Relaxed crystal structures

LiIr2Be (P-6m2), relaxed in r2SCAN:
{"group": "P-6m2", "cell": {"a": 2.701, "c": 7.833}, "sites": [["Ir", "2g", 0, 0, 0.2243], ["Be", "1c", "1/3", "2/3", 0], ["Li", "1f", "2/3", "1/3", 0.5]]}

Li2IrZn (F-43m), relaxed in LDA:
{"group": "F-43m", "cell": {"a": 5.839}, "sites": [["Zn", "4a", 0, 0, 0], ["Li", "4b", 0.5, 0.5, 0.5], ["Ir", "4c", 0.25, 0.25, 0.25], ["Li", "4d", 0.75, 0.75, 0.75]]}

LiMg2Ir (Fm-3m), relaxed in LDA:
{"group": "Fm-3m", "cell": {"a": 6.225}, "sites": [["Li", "4a", 0, 0, 0], ["Ir", "4b", 0.5, 0.5, 0.5], ["Mg", "8c", 0.25, 0.25, 0.25]]}

Li4IrPt3 (P-6m2), relaxed in r2SCAN:
{"group": "P-6m2", "cell": {"a": 2.714, "c": 16.925}, "sites": [["Ir", "1a", 0, 0, 0], ["Pt", "1b", 0, 0, 0.5], ["Pt", "2g", 0, 0, 0.2519], ["Li", "2h", "1/3", "2/3", 0.1249], ["Li", "2h", "1/3", "2/3", 0.3755]]}
